Relaxed structures: Pm-3m BaZrO3(110) on C2/m BaBiO3(10-1)

2 cells of BaZrO3(110) on 1 of BaBiO3(10-1), with [1-10] along [010]; the film is strained by +3.4% and +3.2% in the plane and −2.0% along its normal. The learned potential PET-MAD placed the film on the substrate, for up to three pairs of terminations. DFT then relaxed up to 6 Å on each side of the interface, with the rest of the substrate held and the rest of the film rigid, and the same atoms of each slab alone.

The interface (30 Ba, 16 Bi, 90 O and 14 Zr atoms), relaxed in r2SCAN+rVV10:
150
Lattice="6.1331 0 0 0 8.6556 0 0 0 57.6" pbc="T T F"
O 1.49 0.097 6.714
O 5.371 4.506 6.734
Bi 3.507 4.467 7.551
O 3.311 2.231 7.674
Ba 0.278 2.336 7.67
Ba 0.275 6.613 7.765
Bi 3.131 0.16 7.891
O 3.291 6.722 7.983
O 5.064 0.221 8.722
O 1.375 4.226 9.32
O 4.391 4.359 9.51
O 2.088 0.281 9.671
O 0.04 6.57 10.467
Bi 0.064 0.116 10.847
Ba 3.066 2.462 10.813
Bi 6.121 4.487 10.819
Ba 3.079 6.559 10.834
O 6.054 2.412 11.193
O 1.487 4.775 12.316
O 4.646 4.775 12.316
O 1.579 8.407 12.452
O 4.554 8.407 12.452
O 3.067 2.17 13.481
Bi 3.067 0.09 13.933
Bi 3.067 4.418 13.933
Ba 0 6.59 13.892
Ba 0 2.246 13.974
O 3.067 6.667 14.385
O 1.579 0.429 15.414
O 4.554 0.429 15.414
O 1.487 4.061 15.55
O 4.646 4.061 15.55
O 0 6.479 16.579
Bi 0 0.072 17.031
Ba 3.067 2.245 16.99
Bi 0 4.4 17.031
Ba 3.067 6.555 17.072
O 0 2.321 17.483
O 1.487 4.739 18.512
O 4.646 4.739 18.512
O 1.579 8.371 18.647
O 4.554 8.371 18.647
O 3.067 2.133 19.676
Bi 3.067 0.054 20.128
Bi 3.067 4.382 20.128
Ba 0 6.554 20.088
Ba 0 2.209 20.169
O 3.067 6.63 20.581
O 1.579 0.393 21.61
O 4.554 0.393 21.61
O 1.487 4.025 21.745
O 4.646 4.025 21.745
O 0 6.443 22.774
Bi 0 0.036 23.226
Ba 3.067 2.209 23.186
Bi 0 4.364 23.226
Ba 3.067 6.519 23.267
O 0 2.285 23.678
O 1.487 4.702 24.707
O 4.646 4.702 24.707
O 1.579 8.335 24.843
O 4.554 8.335 24.843
O 3.092 2.1 25.852
Bi 3.065 0.022 26.311
Bi 3.066 4.346 26.314
Ba 0.001 6.524 26.32
Ba 6.123 2.169 26.359
O 3.048 6.593 26.781
O 4.541 0.326 27.773
O 1.579 0.368 27.752
O 4.655 4.056 27.945
O 1.497 4.014 27.955
O 0.036 6.361 29.195
Bi 0.014 -0.001 29.415
Ba 3.074 2.145 29.416
Bi 0.009 4.28 29.431
Ba 3.083 6.477 29.467
O 6.106 2.214 29.793
O 1.573 4.451 30.928
O 4.576 4.488 30.921
O 1.652 8.496 30.936
O 4.564 8.455 30.992
O 3.097 2.155 32.319
Zr 3.08 4.329 32.417
Ba 0.02 6.489 32.401
Zr 3.083 8.629 32.41
Ba 0.007 2.138 32.471
O 3.059 6.455 32.569
O 4.625 4.251 33.841
O 1.518 0.043 33.853
O 4.612 0.034 33.883
O 1.546 4.237 33.85
Ba 3.077 2.139 35.312
Zr 0.015 4.3 35.319
O 0.018 6.466 35.282
Ba 3.082 6.481 35.323
Zr 0.012 8.643 35.318
O 0.012 2.149 35.363
O 1.548 4.308 36.766
O 4.614 4.308 36.766
O 1.548 8.635 36.766
O 4.614 8.635 36.766
Ba 0.014 2.144 38.22
O 3.081 2.144 38.22
Zr 3.081 4.308 38.22
Ba 0.014 6.471 38.22
O 3.081 6.471 38.22
Zr 3.081 8.635 38.22
O 1.548 4.308 39.674
O 4.614 4.308 39.674
O 1.548 8.635 39.674
O 4.614 8.635 39.674
O 0.014 2.144 41.128
Ba 3.081 2.144 41.128
Zr 0.014 4.308 41.128
O 0.014 6.471 41.128
Ba 3.081 6.471 41.128
Zr 0.014 8.635 41.128
O 1.548 4.308 42.582
O 4.614 4.308 42.582
O 1.548 8.635 42.582
O 4.614 8.635 42.582
Ba 0.014 2.144 44.036
O 3.081 2.144 44.036
Zr 3.081 4.308 44.036
Ba 0.014 6.471 44.036
O 3.081 6.471 44.036
Zr 3.081 8.635 44.036
O 1.548 4.308 45.49
O 4.614 4.308 45.49
O 1.548 8.635 45.49
O 4.614 8.635 45.49
Ba 3.108 2.144 46.902
Ba 3.108 6.472 46.902
O 6.131 2.144 46.958
Zr 0.049 4.311 46.964
O 6.131 6.472 46.958
Zr 0.049 8.639 46.964
O 4.378 4.306 48.157
O 4.378 8.634 48.157
O 1.29 4.308 48.611
O 1.29 8.636 48.611
O 2.958 2.144 49.824
Zr 3.298 4.31 49.788
O 2.958 6.472 49.824
Zr 3.298 8.638 49.788
Ba 0.012 2.148 49.92
Ba 0.012 6.476 49.92
O 4.865 4.308 50.882
O 4.865 8.635 50.882

The strained slab of Pm-3m BaZrO3(110) alone (14 Ba, 42 O and 14 Zr atoms), relaxed in r2SCAN+rVV10:
70
Lattice="6.1331 0 0 0 8.6556 0 0 0 33.6" pbc="T T F"
O 4.877 4.306 7.043
O 1.287 8.634 7.043
Ba 0.015 2.142 8.03
Ba 0.018 6.469 8.031
O 3.085 2.14 8.166
Zr 3.33 4.306 8.158
O 3.081 6.468 8.165
Zr 2.836 8.634 8.157
O 1.293 4.303 9.305
O 4.872 8.631 9.305
O 4.398 4.306 9.79
O 1.768 8.633 9.79
O 0.016 2.14 10.979
Ba 3.082 2.142 11.027
Zr 0.041 4.306 10.976
O 0.017 6.468 10.979
Ba 3.084 6.471 11.026
Zr 6.125 8.634 10.976
O 1.55 4.304 12.443
O 4.616 4.304 12.443
O 1.55 8.632 12.443
O 4.616 8.632 12.443
Ba 0.017 2.14 13.896
O 3.083 2.14 13.896
Zr 3.083 4.304 13.896
Ba 0.017 6.468 13.896
O 3.083 6.468 13.896
Zr 3.083 8.632 13.896
O 1.55 4.304 15.35
O 4.616 4.304 15.35
O 1.55 8.632 15.35
O 4.616 8.632 15.35
O 0.017 2.14 16.804
Ba 3.083 2.14 16.804
Zr 0.017 4.304 16.804
O 0.017 6.468 16.804
Ba 3.083 6.468 16.804
Zr 0.017 8.632 16.804
O 1.55 4.304 18.258
O 4.616 4.304 18.258
O 1.55 8.632 18.258
O 4.616 8.632 18.258
Ba 0.017 2.14 19.712
O 3.083 2.14 19.712
Zr 3.083 4.304 19.712
Ba 0.017 6.468 19.712
O 3.083 6.468 19.712
Zr 3.083 8.632 19.712
O 1.55 4.304 21.166
O 4.616 4.304 21.166
O 1.55 8.632 21.166
O 4.616 8.632 21.166
O 0 2.141 22.635
Ba 3.111 2.141 22.578
Zr 0.051 4.308 22.64
O 0 6.469 22.635
Ba 3.111 6.469 22.578
Zr 0.051 8.636 22.64
O 4.38 4.303 23.833
O 4.38 8.631 23.833
O 1.292 4.304 24.288
O 1.292 8.632 24.288
O 2.96 2.141 25.5
Zr 3.3 4.307 25.465
O 2.96 6.469 25.5
Zr 3.3 8.634 25.465
Ba 0.014 2.145 25.596
Ba 0.014 6.472 25.596
O 4.868 4.304 26.558
O 4.868 8.632 26.558

The interface (30 Ba, 16 Bi, 90 O and 14 Zr atoms), relaxed in r2SCAN+rVV10:
150
Lattice="6.1331 0 0 0 8.6556 0 0 0 60.48" pbc="T T F"
O 1.368 4.57 7.844
O 4.737 4.576 7.837
Bi 3.058 0.149 8.941
Ba 6.117 2.633 8.93
Bi 3.056 4.475 8.92
O 3.075 2.362 9.024
Ba 6.12 6.391 8.99
O 3.054 6.538 9.432
O 1.523 0.304 10.32
O 4.564 0.287 10.356
O 1.545 4.189 10.649
O 4.594 4.196 10.649
O 0.002 6.518 11.66
Ba 3.062 2.281 11.927
Bi 6.129 0.086 12.021
Bi 0 4.454 12.09
Ba 3.065 6.551 12.072
O 6.13 2.384 12.429
O 1.487 4.775 13.537
O 4.646 4.775 13.537
O 1.579 8.407 13.672
O 4.554 8.407 13.672
O 3.067 2.17 14.701
Ba 0 6.59 15.113
Bi 3.067 0.09 15.153
Ba 0 2.246 15.194
Bi 3.067 4.418 15.153
O 3.067 6.667 15.605
O 1.579 0.429 16.634
O 4.554 0.429 16.634
O 1.487 4.061 16.77
O 4.646 4.061 16.77
O 0 6.479 17.799
Ba 3.067 2.245 18.21
Bi 0 0.072 18.251
Bi 0 4.4 18.251
Ba 3.067 6.555 18.292
O 0 2.321 18.703
O 1.487 4.739 19.732
O 4.646 4.739 19.732
O 1.579 8.371 19.868
O 4.554 8.371 19.868
O 3.067 2.133 20.897
Bi 3.067 0.054 21.349
Bi 3.067 4.382 21.349
Ba 0 6.554 21.308
Ba 0 2.209 21.39
O 3.067 6.63 21.801
O 1.579 0.393 22.83
O 4.554 0.393 22.83
O 1.487 4.025 22.965
O 4.646 4.025 22.965
O 0 6.443 23.994
Bi 0 0.036 24.447
Ba 3.067 2.209 24.406
Bi 0 4.364 24.447
Ba 3.067 6.519 24.487
O 0 2.285 24.899
O 1.487 4.702 25.928
O 4.646 4.702 25.928
O 1.579 8.335 26.063
O 4.554 8.335 26.063
O 2.915 2.028 27.267
Ba 6.131 6.543 27.505
Bi 3.087 8.609 27.538
Ba 0.075 2.169 27.642
Bi 3.076 4.376 27.559
O 3.147 6.537 27.854
O 4.782 0.284 28.784
O 4.65 3.962 29.191
O 1.472 4.307 29.242
O 1.596 8.625 29.154
O 5.734 6.514 30.073
Ba 3.018 2.11 30.517
Bi 6.081 4.343 30.641
Bi 6.019 8.571 30.604
O 0.285 1.996 30.674
Ba 2.958 6.633 30.715
O 4.262 0.154 31.537
O 0.898 7.764 32.226
O 3.115 3.166 32.791
O 3.393 6.805 33.133
Ba 4.671 0.575 34.085
Zr 1.745 7.204 34.106
O 1.847 0.812 34.326
Zr 1.814 2.914 34.264
Ba 4.727 5.014 34.296
O 1.331 5.066 34.253
O 6.059 2.786 35.402
O 6.062 7.314 35.442
O 3.1 3.077 35.726
O 3.017 7.203 35.773
Zr 4.724 7.222 37.044
Ba 1.686 0.676 37.054
O 4.669 0.744 37.089
Zr 4.769 2.858 37.069
Ba 1.667 5.115 37.09
O 4.801 5.066 37.07
O 0.134 2.895 38.506
O 3.2 2.895 38.506
O 0.134 7.223 38.506
O 3.2 7.223 38.506
O 1.667 0.731 39.96
Ba 4.734 0.731 39.96
Zr 1.667 2.895 39.96
O 1.667 5.059 39.96
Ba 4.734 5.059 39.96
Zr 1.667 7.223 39.96
O 0.134 2.895 41.413
O 3.2 2.895 41.413
O 0.134 7.223 41.413
O 3.2 7.223 41.413
Ba 1.667 0.731 42.867
O 4.734 0.731 42.867
Zr 4.734 2.895 42.867
Ba 1.667 5.059 42.867
O 4.734 5.059 42.867
Zr 4.734 7.223 42.867
O 0.134 2.895 44.321
O 3.2 2.895 44.321
O 0.134 7.223 44.321
O 3.2 7.223 44.321
O 1.667 0.731 45.775
Ba 4.734 0.731 45.775
Zr 1.667 2.895 45.775
O 1.667 5.059 45.775
Ba 4.734 5.059 45.775
Zr 1.667 7.223 45.775
O 0.134 2.895 47.229
O 3.2 2.895 47.229
O 0.134 7.223 47.229
O 3.2 7.223 47.229
Ba 1.695 0.732 48.641
Ba 1.695 5.06 48.641
O 4.717 0.732 48.698
Zr 4.768 2.899 48.703
O 4.717 5.059 48.698
Zr 4.768 7.226 48.703
O 2.965 2.894 49.896
O 2.965 7.222 49.896
O 6.009 2.895 50.351
O 6.009 7.223 50.351
Zr 1.884 2.897 51.528
Zr 1.884 7.225 51.528
O 1.544 0.732 51.563
O 1.544 5.06 51.563
Ba 4.731 0.735 51.659
Ba 4.731 5.063 51.659
O 3.452 2.895 52.621
O 3.452 7.223 52.621
